Relaxed point defects in Ga2SeS2 (I41md)

Each is one defect in a periodic cell, named by the atoms that it adds and removes. Nearby atoms may have rearranged, and its site needn't be the most stable one. Unless it was free, the lattice is the bulk crystal's, which may come from another functional.

S in place of one Ga atom (Ga19S21Se10, charge +3), relaxed in r2SCAN+rVV10:
50
Lattice="0 0 -10.3531 10.2824 3.4275 -5.1766 3.4275 -10.2824 -5.1766" pbc="T T T"
Ga 12.067 -3.387 -18.215
Se 10.294 -6.912 -16.959
S 12 -3.492 -15.948
S 8.602 -3.418 -15.936
Ga 10.249 -5.03 -15.576
Ga 10.299 -1.896 -15.551
Ga 10.276 1.674 -15.456
Se 6.926 -6.945 -14.486
Se 6.788 0.093 -14.422
S 3.424 -8.72 -13.376
S 3.465 -5.269 -13.37
S 10.256 -5.123 -13.281
S 10.162 -1.76 -13.259
S 10.275 1.67 -13.214
Ga 8.73 -6.878 -12.954
Ga 5.133 -6.825 -13.024
Ga 11.839 -6.776 -13.048
Ga 8.594 -0.037 -12.953
Ga 4.979 0.097 -12.904
Se 6.719 -3.443 -11.827
S 5.16 -6.891 -10.758
S 8.577 -6.822 -10.682
S 8.519 -0.06 -10.682
S 12.08 -6.811 -10.606
S 5.116 0.026 -10.627
S 1.605 0.076 -10.616
Ga 6.898 -8.402 -10.358
Ga 6.852 -5.268 -10.371
Ga 6.781 -1.597 -10.391
Ga 6.874 1.548 -10.296
Se 10.309 -3.382 -9.377
Se 3.423 -10.194 -9.269
Se 3.435 -4.289 -8.678
S 6.827 -8.49 -8.065
S 6.963 -5.147 -8.075
S 6.863 -1.709 -8.106
S 6.936 1.732 -7.996
Ga 8.498 -3.401 -7.869
Ga 5.492 -3.449 -7.567
Ga 1.374 -3.533 -7.546
Se 3.448 -6.186 -7.215
Se 3.414 0.02 -6.609
Se 10.386 -0.016 -6.647
S 1.675 -3.337 -5.322
S 5.183 -3.293 -5.331
Ga 3.453 -4.817 -5.242
S 3.408 -8.914 -5.077
Ga 3.416 -1.765 -5.107
S 3.385 -1.627 -2.807
Ga 1.856 0.104 -2.689

S in place of one Ga atom (Ga19S21Se10, charge +1), relaxed in r2SCAN+rVV10:
50
Lattice="0 0 -10.3531 10.2824 3.4275 -5.1766 3.4275 -10.2824 -5.1766" pbc="T T T"
Ga 12.03 -3.313 -18.189
Se 10.346 -6.895 -16.958
S 8.544 -3.479 -15.864
S 11.952 -3.434 -15.924
Ga 10.262 -5.018 -15.572
Ga 10.202 -1.874 -15.518
Ga 10.427 1.78 -15.483
Se 6.919 -6.879 -14.442
Se 6.872 0.143 -14.428
S 3.398 -8.501 -13.521
S 10.302 -5.139 -13.286
S 3.42 -5.14 -13.228
S 10.205 -1.716 -13.237
S 10.261 1.714 -13.214
Ga 5.079 -6.772 -13.011
Ga 11.919 -6.783 -13.022
Ga 5.048 0.081 -12.951
Ga 8.754 -6.872 -12.939
Ga 8.677 0.023 -12.944
Se 6.822 -3.446 -11.815
S 5.146 -6.907 -10.748
S 8.566 -6.852 -10.668
S 12.215 -6.616 -10.66
S 8.573 -0.061 -10.66
S 5.199 0.051 -10.667
S 1.987 -0.451 -10.575
Ga 6.847 -5.3 -10.381
Ga 6.824 -1.588 -10.37
Ga 6.865 -8.447 -10.335
Ga 6.938 1.553 -10.308
Se 10.202 -3.363 -9.277
Se 3.329 -3.784 -9.119
S 6.812 -8.599 -8.054
S 6.842 -5.182 -8.106
S 6.762 -1.763 -8.095
S 6.96 1.751 -8.009
Ga 5.251 -3.513 -7.795
Ga 8.367 -3.437 -7.788
Ga 1.494 -3.446 -7.685
Se 3.51 0.038 -6.666
Se 10.002 -0.012 -6.585
Se 2.86 -6.699 -6.543
S 5.129 -3.469 -5.521
S 1.696 -3.267 -5.417
S 3.487 -8.582 -5.265
Ga 3.517 -1.79 -5.213
Ga 3.333 -4.845 -5.121
Se 0.132 -0.003 -3.974
S 3.61 -1.726 -2.952
Ga 1.96 -0.159 -2.461

S in place of one Ga atom (Ga19S21Se10, charge +2, atomic moments summing to 0.7 μB), relaxed in r2SCAN+rVV10:
50
Lattice="0 0 -10.3531 10.2824 3.4275 -5.1766 3.4275 -10.2824 -5.1766" pbc="T T T"
Ga 12.12 -3.444 -18.214
Se 10.248 -6.898 -17.007
S 12.025 -3.536 -15.94
S 8.638 -3.416 -15.923
Ga 10.275 -5.06 -15.557
Ga 10.357 -1.907 -15.539
Ga 10.199 1.755 -15.534
Se 6.878 -6.856 -14.473
Se 13.646 -6.811 -14.361
S 3.54 -8.645 -13.369
S 3.444 -5.227 -13.345
S 10.277 -5.171 -13.273
S 10.285 1.666 -13.254
S 10.173 -1.769 -13.248
Ga 8.699 -6.863 -12.978
Ga 5.096 -6.814 -12.981
Ga 8.624 -0.01 -12.985
Ga 11.798 -6.911 -12.906
Ga 4.96 0.069 -12.937
Se 6.76 -3.439 -11.823
S 5.143 -6.838 -10.709
S 8.544 -6.831 -10.696
S 5.107 -0.008 -10.669
S 8.513 -0.02 -10.712
S 11.854 -7.119 -10.631
S 1.589 0.084 -10.602
Ga 6.853 -8.385 -10.351
Ga 6.859 -5.26 -10.356
Ga 6.813 -1.582 -10.403
Ga 6.823 1.56 -10.359
Se 10.34 -3.46 -9.364
Se 3.452 -4.278 -8.67
S 6.813 -8.504 -8.064
S 6.98 -5.134 -8.059
S 6.905 -1.707 -8.115
S 6.804 1.684 -8.089
Ga 8.537 -3.403 -7.852
Ga 1.375 -3.517 -7.576
Ga 5.511 -3.43 -7.566
Se 3.511 -6.171 -7.184
Se 3.365 0.046 -6.618
Se 10.54 -0.047 -6.615
S 1.671 -3.343 -5.346
S 5.176 -3.24 -5.335
Ga 3.471 -4.798 -5.216
S 3.643 -8.67 -5.075
Ga 3.37 -1.745 -5.127
Se 6.786 0.08 -4.087
S 3.358 -1.626 -2.835
Ga 1.813 0.106 -2.635

Se in place of one Ga atom (Ga19S20Se11, charge +1), relaxed in r2SCAN+rVV10:
50
Lattice="0 0 -10.3531 10.2824 3.4275 -5.1766 3.4275 -10.2824 -5.1766" pbc="T T T"
Ga 12.054 -3.369 -18.192
Se 10.312 -6.91 -16.969
S 11.984 -3.494 -15.92
S 8.575 -3.491 -15.846
Ga 10.278 -5.055 -15.549
Ga 10.264 -1.914 -15.514
Ga 10.344 1.752 -15.483
Se 6.884 -6.821 -14.442
Se 6.894 0.102 -14.435
S 3.445 -8.507 -13.505
S 10.302 -5.18 -13.261
S 3.384 -5.125 -13.22
S 10.265 -1.73 -13.233
S 10.249 1.699 -13.214
Ga 5.048 -6.75 -13.001
Ga 5.058 0.06 -12.966
Ga 8.715 -6.876 -12.941
Ga 11.845 -6.893 -12.943
Ga 8.701 -0.014 -12.939
Se 6.844 -3.444 -11.812
S 5.127 -6.872 -10.732
S 8.544 -6.854 -10.664
S 8.569 -0.056 -10.659
S 5.187 0.006 -10.685
S 12.075 -6.852 -10.628
S 1.927 -0.413 -10.549
Ga 6.841 -5.288 -10.367
Ga 6.846 -1.599 -10.357
Ga 6.832 -8.424 -10.323
Ga 6.899 1.535 -10.332
Se 10.218 -3.421 -9.273
Se 3.358 -3.542 -9.176
Se 3.512 -10.201 -9.054
S 6.819 -5.166 -8.09
S 6.817 -1.754 -8.082
S 6.822 -8.608 -8.041
S 6.865 1.694 -8.04
Ga 5.258 -3.464 -7.788
Ga 8.388 -3.454 -7.77
Ga 1.523 -3.428 -7.702
Se 3.106 -6.528 -6.674
Se 3.453 0.077 -6.67
Se 10.142 -0.061 -6.6
S 5.123 -3.385 -5.511
Se 3.548 -8.603 -5.418
S 1.672 -3.229 -5.429
Ga 3.474 -1.748 -5.225
Ga 3.332 -4.777 -5.103
S 3.592 -1.728 -2.954
Ga 1.965 -0.165 -2.459

Ga in place of one S atom (Ga21S19Se10, charge +1), relaxed in r2SCAN+rVV10:
50
Lattice="0 0 -10.3531 10.2824 3.4275 -5.1766 3.4275 -10.2824 -5.1766" pbc="T T T"
Ga 12.418 -6.064 -18.137
Ga 12.008 -3.348 -18.1
Se 10.2 -6.821 -16.836
S 8.551 -3.405 -15.886
S 11.955 -3.318 -15.832
Ga 10.192 -1.754 -15.569
Ga 10.32 1.965 -15.49
Ga 10.271 -4.876 -15.42
Ga 3.943 -8.523 -15.276
Se 7.085 -6.813 -14.581
Se 6.847 0.112 -14.399
Ga 5.03 -7.252 -13.378
S 3.467 -5.4 -13.358
S 10.262 -1.563 -13.292
S 10.289 -5.044 -13.158
S 10.219 1.838 -13.173
Ga 8.751 -6.826 -12.955
Ga 5 0.036 -12.938
Ga 8.651 0.071 -12.921
Ga 11.886 -6.686 -12.791
Se 6.728 -3.429 -11.867
S 5.132 -7.083 -11.027
S 8.508 -6.836 -10.692
S 1.86 -0.089 -10.649
S 8.578 -0.041 -10.648
S 5.193 0.058 -10.647
S 12.196 -6.607 -10.469
Ga 6.697 -5.364 -10.514
Ga 6.869 -8.494 -10.428
Ga 6.818 -1.605 -10.385
Ga 6.938 1.528 -10.204
Se 10.234 -3.509 -9.263
Se 3.369 -3.352 -9.238
Se 10.263 3.41 -9.115
S 6.723 -5.175 -8.207
S 6.832 -8.586 -8.137
S 6.855 -1.753 -8.108
S 6.968 1.797 -7.944
Ga 8.343 -3.525 -7.831
Ga 5.241 -3.422 -7.803
Ga 1.604 -3.379 -7.716
Se 3.514 -6.923 -6.665
Se 3.522 -0.093 -6.647
Se 10.165 0.129 -6.601
S 5.142 -3.488 -5.524
S 1.74 -3.449 -5.465
Ga 3.434 -5.06 -5.271
Ga 3.487 -1.903 -5.152
S 3.484 -1.735 -2.879
Ga 1.9 -0.035 -2.575

Ga in place of one S atom (Ga21S19Se10, charge +3), loosely relaxed in r2SCAN+rVV10:
50
Lattice="0 0 -10.3531 10.2824 3.4275 -5.1766 3.4275 -10.2824 -5.1766" pbc="T T T"
Ga 12.426 -6.275 -18.161
Ga 12.114 -3.729 -18.128
Se 10.244 -6.865 -16.904
S 12.014 -3.442 -15.86
S 8.624 -3.303 -15.855
Ga 10.37 -1.755 -15.628
Ga 10.351 2.004 -15.456
Ga 10.256 -4.892 -15.445
Se 6.808 -6.742 -14.363
S 3.287 -5.402 -13.355
S 10.333 -1.578 -13.347
S 10.241 -5.18 -13.187
S 10.163 1.831 -13.162
Ga 5.073 -0.016 -13.066
Ga 8.654 -0.02 -13.022
Ga 8.651 -6.877 -12.935
Ga 11.645 -6.993 -12.835
Ga 5.403 -5.91 -12.705
Se 6.879 -3.697 -11.788
S 5.142 -0.05 -10.767
S 8.525 -0.163 -10.748
S 8.59 -7.017 -10.65
S 5.157 -6.825 -10.638
S 1.725 0.212 -10.558
S 12.044 -6.685 -10.55
Ga 6.791 -8.501 -10.429
Ga 6.746 -1.698 -10.432
Ga 6.891 1.411 -10.346
Ga 6.98 -5.439 -10.134
Se 10.29 -3.482 -9.258
Se 3.446 -3.353 -9.196
Se 3.429 -9.814 -8.688
S 6.859 -1.778 -8.161
S 6.867 -8.655 -8.137
S 6.756 1.618 -8.07
S 6.911 -5.182 -7.911
Ga 8.455 -3.434 -7.782
Ga 1.669 -3.453 -7.696
Ga 5.311 -3.465 -7.732
Se 3.384 -6.552 -6.973
Se 3.309 -0.06 -6.678
Se 10.378 0.197 -6.604
Ga 3.463 -8.74 -6.271
S 5.128 -3.428 -5.457
S 1.689 -3.395 -5.448
Ga 3.407 -4.986 -5.239
Ga 3.429 -1.862 -5.188
Se 6.889 0.026 -4.188
S 3.553 -1.824 -2.886
Ga 2.077 -0.176 -2.437

Ga in place of one S atom (Ga21S19Se10, charge +5), relaxed in r2SCAN+rVV10:
50
Lattice="0 0 -10.3531 10.2824 3.4275 -5.1766 3.4275 -10.2824 -5.1766" pbc="T T T"
Ga 11.875 -2.938 -18.093
Se 11.177 -6.829 -16.884
S 8.658 -3.462 -15.925
S 12.078 -3.274 -15.902
Ga 10.224 -1.778 -15.553
Ga 10.454 -4.883 -15.532
Ga 10.28 2.003 -15.485
Se 6.707 -6.724 -14.41
S 3.381 -5.098 -13.411
S 10.25 -5.155 -13.274
S 10.292 -1.786 -13.299
Ga 5.1 0.066 -13.184
S 10.267 1.577 -13.187
Ga 8.632 -6.86 -13.091
Ga 8.638 -0.208 -13.004
Ga 11.644 -6.924 -12.852
Ga 5.446 -5.755 -12.705
Se 6.93 -3.63 -11.848
Ga 10.27 3.091 -11.299
S 5.203 0.116 -10.885
S 8.511 -7.075 -10.795
S 8.569 -0.241 -10.736
S 12.01 -6.681 -10.586
S 5.073 -6.63 -10.633
S 1.708 0.162 -10.568
Ga 6.687 -1.642 -10.463
Ga 6.594 -8.328 -10.436
Ga 7.048 1.446 -10.411
Ga 7.021 -5.374 -10.194
Se 3.423 -3.472 -9.299
Se 10.287 -3.361 -9.321
Se 3.434 -10.082 -8.919
S 6.873 -8.554 -8.179
S 6.796 -1.735 -8.197
S 6.78 1.668 -8.153
S 6.939 -5.146 -7.975
Ga 5.284 -3.454 -7.855
Ga 1.639 -3.609 -7.802
Ga 8.419 -3.375 -7.841
Se 3.539 -6.669 -6.939
Se 2.484 0.027 -6.581
Se 10.199 0.147 -6.568
Ga 3.439 -8.639 -5.785
S 5.075 -3.258 -5.584
S 1.647 -3.545 -5.525
Ga 3.507 -4.956 -5.321
Ga 3.226 -1.913 -5.213
Se 6.953 0.014 -4.247
S 3.518 -1.714 -2.949
Ga 2.084 -0.037 -2.473

Ga in place of one S atom (Ga21S19Se10, charge -1), loosely relaxed in r2SCAN+rVV10:
50
Lattice="0 0 -10.3531 10.2824 3.4275 -5.1766 3.4275 -10.2824 -5.1766" pbc="T T T"
Ga 12.022 -3.906 -18.139
Se 10.178 -6.765 -16.909
S 11.919 -3.359 -15.847
S 8.528 -3.336 -15.787
Ga 10.273 -1.786 -15.569
Ga 10.285 1.961 -15.626
Ga 10.237 -4.895 -15.456
Se 7.016 -6.809 -14.404
Se 6.843 0.119 -14.38
S 3.421 -5.688 -13.408
S 10.264 -1.464 -13.29
S 10.283 1.959 -13.273
S 10.335 -5.1 -13.206
Ga 3.451 -9.043 -13.018
Ga 5.147 -7.323 -13.019
Ga 11.907 -6.835 -13.02
Ga 8.789 -6.818 -12.897
Ga 4.982 -0.004 -12.932
Ga 8.674 0.187 -12.925
Se 6.887 -3.365 -11.766
S 11.998 -6.859 -10.788
S 1.728 -0.011 -10.782
S 5.233 -6.809 -10.716
S 5.141 0.002 -10.659
S 8.534 0.126 -10.664
S 8.61 -6.826 -10.621
Ga 6.894 -5.258 -10.359
Ga 6.881 -8.374 -10.321
Ga 6.886 -1.518 -10.323
Ga 6.756 1.635 -10.331
Se 10.165 -3.385 -9.186
Se 3.403 -3.3 -9.224
S 6.844 -8.603 -8.062
S 6.817 -5.117 -8.071
S 6.893 1.743 -8.079
S 6.811 -1.691 -8.046
Ga 5.258 -3.425 -7.778
Ga 8.366 -3.408 -7.718
Ga 1.597 -3.271 -7.737
Se 3.375 -6.868 -6.846
Se 10.278 0.057 -6.65
Se 3.542 -0.019 -6.531
S 5.111 -3.535 -5.505
S 1.742 -3.425 -5.478
Ga 3.388 -5.154 -5.27
Ga 3.42 -8.56 -5.117
Ga 3.495 -1.921 -5.139
Se 0.036 -0.035 -4.14
S 3.48 -1.767 -2.882
Ga 1.865 -0.057 -2.654

Ga in place of one S atom (Ga21S19Se10, charge -3), loosely relaxed in r2SCAN+rVV10:
50
Lattice="0 0 -10.3531 10.2824 3.4275 -5.1766 3.4275 -10.2824 -5.1766" pbc="T T T"
Ga 12.197 -3.678 -18.293
Se 10.469 -6.765 -16.968
S 11.946 -3.302 -15.861
S 8.535 -3.42 -15.815
Ga 10.26 1.898 -15.608
Ga 10.341 -4.894 -15.517
Ga 10.248 -1.852 -15.521
Se 6.981 -6.797 -14.448
Se 6.851 0.014 -14.403
S 3.413 -5.164 -13.272
S 10.357 -5.149 -13.251
S 10.319 1.574 -13.336
S 10.2 -1.788 -13.213
Ga 4.851 -7.213 -13.096
Ga 8.743 -6.821 -12.987
Ga 4.964 -0.01 -13
Ga 11.888 -6.887 -12.947
Ga 8.704 -0.04 -12.948
Ga 3.304 -9.199 -12.662
Se 6.782 -3.353 -11.764
S 11.958 -6.93 -10.72
S 8.58 -6.83 -10.691
S 5.189 -6.742 -10.689
S 1.732 -0.102 -10.719
S 5.116 0.03 -10.724
S 8.499 0.079 -10.683
Ga 6.791 -8.33 -10.381
Ga 6.879 -5.259 -10.37
Ga 6.753 1.652 -10.394
Ga 6.847 -1.512 -10.318
Se 3.411 -3.536 -9.268
Se 10.127 -3.007 -9.193
S 6.834 -8.592 -8.107
S 6.924 -5.098 -8.083
S 6.684 -1.689 -8.053
S 6.859 1.721 -8.13
Ga 1.563 -3.575 -7.811
Ga 5.249 -3.522 -7.808
Ga 8.381 -3.3 -7.745
Se 3.398 -6.897 -6.577
Se 3.433 0.038 -6.614
Se 10.176 -0.013 -6.62
S 5.106 -3.456 -5.55
S 1.73 -3.429 -5.553
Ga 3.432 -1.878 -5.247
Ga 3.411 -5.074 -5.134
Ga 3.382 -8.62 -4.731
Se 0.02 -0.045 -4.068
S 3.449 -1.734 -2.979
Ga 1.848 -0.043 -2.585

Ga in place of one S atom (Ga21S19Se10, charge +2, atomic moments summing to 0.6 μB), relaxed in r2SCAN+rVV10:
50
Lattice="0 0 -10.3531 10.2824 3.4275 -5.1766 3.4275 -10.2824 -5.1766" pbc="T T T"
Ga 12.541 -6.129 -18.155
Ga 11.973 -3.339 -18.109
Se 10.323 -6.823 -16.897
S 8.566 -3.428 -15.894
S 11.979 -3.329 -15.85
Ga 10.197 -1.765 -15.574
Ga 10.304 -4.885 -15.454
Ga 10.31 1.923 -15.509
Se 7.007 -6.757 -14.56
Se 6.841 0.096 -14.418
S 3.443 -5.386 -13.361
S 10.275 -1.577 -13.3
Ga 5.082 -7.053 -13.237
S 10.273 -5.072 -13.193
S 10.201 1.813 -13.191
Ga 8.739 -6.84 -12.949
Ga 5.007 0.038 -12.94
Ga 8.633 0.028 -12.933
Ga 11.871 -6.722 -12.839
Se 6.719 -3.429 -11.859
S 5.111 -7.056 -10.933
S 8.499 -6.83 -10.69
S 8.592 -0.072 -10.66
S 5.2 0.08 -10.652
S 1.83 -0.07 -10.607
S 12.153 -6.662 -10.509
Ga 6.708 -5.333 -10.472
Ga 6.871 -8.49 -10.4
Ga 6.807 -1.606 -10.378
Ga 6.978 1.513 -10.243
Se 10.24 -3.562 -9.278
Se 3.38 -3.367 -9.23
Se 10.28 3.402 -9.119
S 6.722 -5.174 -8.173
S 6.839 -8.576 -8.113
S 6.874 -1.747 -8.101
S 6.938 1.783 -7.98
Ga 8.345 -3.531 -7.833
Ga 5.251 -3.398 -7.792
Ga 1.614 -3.395 -7.714
Se 3.502 -6.898 -6.635
Se 3.493 -0.071 -6.642
Se 10.189 0.102 -6.632
S 5.144 -3.454 -5.507
S 1.73 -3.428 -5.458
Ga 3.435 -5.004 -5.274
Ga 3.477 -1.873 -5.139
Ga 3.81 -8.585 -5.005
S 3.477 -1.724 -2.86
Ga 1.906 -0.02 -2.56

Ga in place of one S atom (Ga21S19Se10, charge +4, atomic moments summing to 0.7 μB), loosely relaxed in r2SCAN+rVV10:
50
Lattice="0 0 -10.3531 10.2824 3.4275 -5.1766 3.4275 -10.2824 -5.1766" pbc="T T T"
Ga 11.886 -2.94 -18.071
Se 11.033 -6.863 -16.863
S 8.638 -3.451 -15.914
S 12.057 -3.335 -15.892
Ga 10.24 -1.801 -15.552
Ga 10.293 1.952 -15.593
Ga 10.39 -4.937 -15.544
Se 6.718 -6.74 -14.401
S 3.376 -5.068 -13.374
S 10.215 -5.149 -13.271
S 10.306 -1.768 -13.3
S 10.27 1.601 -13.328
Ga 5.099 0.04 -13.16
Ga 8.637 -6.869 -13.064
Ga 8.676 -0.143 -13.047
Ga 11.638 -6.903 -12.856
Ga 5.442 -5.774 -12.705
Se 6.943 -3.642 -11.844
Ga 10.296 2.806 -11.075
S 5.176 0.055 -10.861
S 8.536 -7.051 -10.77
S 8.551 -0.191 -10.771
S 5.097 -6.653 -10.633
S 12.001 -6.736 -10.6
S 1.707 0.145 -10.581
Ga 6.721 -1.647 -10.475
Ga 6.646 -8.356 -10.436
Ga 6.971 1.461 -10.417
Ga 7.02 -5.381 -10.187
Se 3.442 -3.46 -9.303
Se 10.298 -3.358 -9.306
Se 3.426 -9.703 -8.766
S 6.92 -8.543 -8.168
S 6.813 -1.74 -8.205
S 6.787 1.664 -8.144
S 6.94 -5.145 -7.968
Ga 1.616 -3.535 -7.84
Ga 5.287 -3.453 -7.843
Ga 8.428 -3.378 -7.829
Se 3.477 -6.626 -6.905
Se 10.221 0.07 -6.654
Se 2.618 0.025 -6.578
Ga 3.417 -8.707 -5.935
S 1.652 -3.449 -5.554
S 5.093 -3.276 -5.569
Ga 3.464 -4.926 -5.294
Ga 3.299 -1.862 -5.239
Se 6.931 -0.044 -4.248
S 3.484 -1.702 -2.961
Ga 2.077 0.006 -2.478

Ga in place of one S atom (Ga21S19Se10, charge -2, atomic moments summing to 0.6 μB), loosely relaxed in r2SCAN+rVV10:
50
Lattice="0 0 -10.3531 10.2824 3.4275 -5.1766 3.4275 -10.2824 -5.1766" pbc="T T T"
Ga 12.092 -3.769 -18.383
Se 10.415 -6.792 -16.944
S 11.928 -3.342 -15.967
S 8.537 -3.402 -15.835
Ga 10.265 -1.832 -15.574
Ga 10.268 1.928 -15.568
Ga 10.312 -4.904 -15.516
Se 7.036 -6.771 -14.505
Se 6.835 0.014 -14.397
S 3.426 -5.388 -13.336
S 10.237 -1.718 -13.269
S 10.277 1.661 -13.281
Ga 4.993 -7.281 -13.217
S 10.344 -5.114 -13.245
Ga 8.759 -6.814 -12.97
Ga 4.967 -0.01 -12.966
Ga 11.891 -6.826 -12.905
Ga 8.685 -0.02 -12.947
Ga 3.34 -9.173 -12.516
Se 6.76 -3.362 -11.784
S 5.199 -6.814 -10.799
S 11.989 -6.854 -10.661
S 8.572 -6.827 -10.685
S 1.712 -0.02 -10.659
S 5.128 0.048 -10.69
S 8.515 0.037 -10.674
Ga 6.819 -8.366 -10.376
Ga 6.84 -5.271 -10.399
Ga 6.81 1.624 -10.35
Ga 6.824 -1.531 -10.323
Se 10.094 -3.102 -9.259
Se 3.388 -3.464 -9.25
S 6.844 -8.587 -8.099
S 6.852 -5.11 -8.108
S 6.712 -1.69 -8.052
S 6.895 1.745 -8.084
Ga 1.558 -3.488 -7.78
Ga 5.233 -3.479 -7.795
Ga 8.355 -3.348 -7.764
Se 3.401 -6.908 -6.651
Se 3.443 -0.012 -6.583
Se 10.21 0.047 -6.624
S 5.099 -3.473 -5.525
S 1.718 -3.45 -5.513
Ga 3.407 -5.09 -5.196
Ga 3.424 -1.902 -5.177
Ga 3.397 -8.545 -4.793
Se 0.024 -0.037 -4.02
S 3.432 -1.745 -2.903
Ga 1.856 -0.013 -2.542

Ga in place of one Se atom (Ga21S20Se9, charge +1), relaxed in r2SCAN+rVV10:
50
Lattice="0 0 -10.3531 10.2824 3.4275 -5.1766 3.4275 -10.2824 -5.1766" pbc="T T T"
Ga 12.168 -3.331 -18.093
Se 10.5 -6.849 -16.979
Ga 13.624 -6.862 -16.455
S 8.604 -3.494 -15.819
S 12.03 -3.376 -15.828
Ga 10.363 -4.986 -15.508
Ga 10.255 -1.876 -15.523
Ga 10.253 1.87 -15.493
Se 7.079 -6.847 -14.305
Se 6.614 -0.061 -14.313
S 10.6 -5.196 -13.254
S 3.507 -5.119 -13.255
S 10.191 -1.755 -13.256
S 3.504 -8.463 -13.226
S 10.172 1.59 -13.23
Ga 12.326 -6.851 -12.953
Ga 5.152 -6.75 -12.952
Ga 8.54 -0.132 -12.962
Ga 8.987 -6.873 -12.853
Ga 4.712 -0.014 -12.856
Se 6.846 -3.431 -11.741
S 5.17 -6.797 -10.683
S 8.518 -0.068 -10.693
S 8.59 -6.93 -10.589
S 12.003 -6.841 -10.627
S 1.681 -0.023 -10.622
S 5.098 0.055 -10.59
Ga 6.883 1.551 -10.356
Ga 6.798 -8.426 -10.349
Ga 6.92 -5.293 -10.307
Ga 6.772 -1.575 -10.299
Se 3.378 -3.453 -9.175
Se 10.31 -3.417 -9.179
S 6.533 -8.63 -8.088
S 7.18 1.762 -8.102
S 6.858 -5.136 -8.032
S 6.832 -1.724 -8.027
Ga 1.519 -3.533 -7.735
Ga 5.262 -3.428 -7.746
Ga 8.426 -3.432 -7.748
Se 3.44 -6.866 -6.573
Se 3.173 -0.02 -6.614
Se 10.25 -0.002 -6.574
S 1.655 -3.5 -5.469
S 5.078 -3.368 -5.465
Ga 3.435 -4.992 -5.168
Ga 3.31 -1.878 -5.151
Ga 3.427 -8.737 -5.137
S 3.086 -1.678 -2.891
Ga 1.387 -0.003 -2.593

Ga in place of one Se atom (Ga21S20Se9, charge +3), loosely relaxed in r2SCAN+rVV10:
50
Lattice="0 0 -10.3531 10.2824 3.4275 -5.1766 3.4275 -10.2824 -5.1766" pbc="T T T"
Ga 12.059 -3.326 -18.126
Se 10.407 -6.877 -16.977
S 8.543 -3.358 -15.838
S 11.97 -3.45 -15.838
Ga 10.2 -4.905 -15.578
Ga 10.312 -1.85 -15.447
Ga 10.342 1.913 -15.421
Se 6.776 -6.803 -14.389
S 3.289 -8.517 -13.265
S 10.296 -5.195 -13.321
Ga 5.282 -0.095 -13.297
S 3.41 -5.117 -13.175
S 10.302 -1.742 -13.161
Ga 11.679 -7.006 -13.133
S 10.228 1.719 -13.08
Ga 8.722 -0.083 -12.975
Ga 4.934 -6.855 -12.896
Ga 8.601 -6.807 -12.932
Se 6.919 -3.481 -11.805
S 12.137 -6.862 -10.913
S 5.106 -0.152 -10.941
S 8.563 -6.868 -10.669
S 8.407 0.095 -10.708
Ga 9.293 2.761 -10.695
S 5.135 -6.874 -10.617
Ga 6.83 -8.428 -10.375
Ga 6.527 1.512 -10.392
Ga 6.855 -5.306 -10.302
Ga 6.831 -1.704 -10.316
S 1.735 0.126 -10.255
Se 3.364 -3.419 -9.174
Se 10.225 -3.356 -9.229
S 7.189 -8.549 -8.087
S 6.774 -1.697 -8.073
S 6.662 1.642 -8.137
S 6.841 -5.122 -8.033
Ga 8.382 -3.378 -7.774
Ga 1.586 -3.479 -7.652
Ga 5.235 -3.448 -7.744
Se 3.433 -6.753 -6.614
Se 3.33 0.018 -6.645
Se 10.427 0.06 -6.483
S 5.092 -3.363 -5.47
S 1.667 -3.404 -5.387
Ga 3.384 -8.585 -5.197
Ga 3.358 -1.826 -5.219
Ga 3.437 -4.95 -5.088
Se 7.112 -0.033 -4.327
S 3.611 -1.758 -2.921
Ga 2.777 0.02 -1.815

Ga in place of one Se atom (Ga21S20Se9, charge -1), loosely relaxed in r2SCAN+rVV10:
50
Lattice="0 0 -10.3531 10.2824 3.4275 -5.1766 3.4275 -10.2824 -5.1766" pbc="T T T"
Ga 12.134 -3.476 -18.118
Se 10.094 -6.865 -16.945
S 11.964 -3.489 -15.838
S 8.568 -3.398 -15.838
Ga 10.29 1.908 -15.578
Ga 10.214 -5.023 -15.485
Ga 10.295 -1.862 -15.519
Se 6.841 -6.82 -14.384
Se 6.849 -0.025 -14.376
S 3.424 -8.574 -13.285
S 10.276 1.706 -13.289
S 3.403 -5.179 -13.232
S 10.254 -5.148 -13.242
S 10.284 -1.691 -13.24
Ga 11.978 -6.941 -13.141
Ga 4.994 -6.887 -12.949
Ga 8.722 -6.828 -12.937
Ga 4.964 -0.017 -12.935
Ga 8.7 0.026 -12.947
Se 6.845 -3.425 -11.759
S 5.164 -6.901 -10.664
S 11.98 -6.883 -10.711
S 8.567 -6.812 -10.657
S 1.703 0.021 -10.717
S 5.104 -0.039 -10.655
S 8.51 0.043 -10.662
Ga 6.927 -8.429 -10.311
Ga 6.845 -5.298 -10.342
Ga 6.826 -1.556 -10.334
Ga 6.743 1.573 -10.299
Ga 10.263 3.281 -9.937
Se 10.267 -3.451 -9.204
Se 3.422 -3.441 -9.21
S 6.916 -8.56 -8.059
S 6.842 -5.139 -8.065
S 6.842 -1.736 -8.062
S 6.731 1.688 -8.044
Ga 1.561 -3.399 -7.766
Ga 5.272 -3.448 -7.76
Ga 8.414 -3.431 -7.758
Se 3.341 -6.84 -6.607
Se 3.58 0.009 -6.6
Se 10.337 -0.015 -6.616
S 5.126 -3.466 -5.49
S 1.736 -3.372 -5.485
Ga 3.396 -8.77 -5.231
Ga 3.401 -4.999 -5.152
Ga 3.484 -1.833 -5.137
S 3.471 -1.729 -2.89
Ga 1.71 0.03 -2.794
